Relaxed crystal structures

Be2SnGeAs4 (I-4), relaxed in HSE06:
{"group": "I-4", "cell": {"a": 5.5, "c": 11.057}, "sites": [["Be", "2a", 0, 0, 0], ["Be", "2c", 0, 0.5, 0.25], ["Sn", "2b", 0, 0, 0.5], ["Ge", "2d", 0, 0.5, 0.75], ["As", "8g", 0.2098, 0.2365, 0.1297]]}
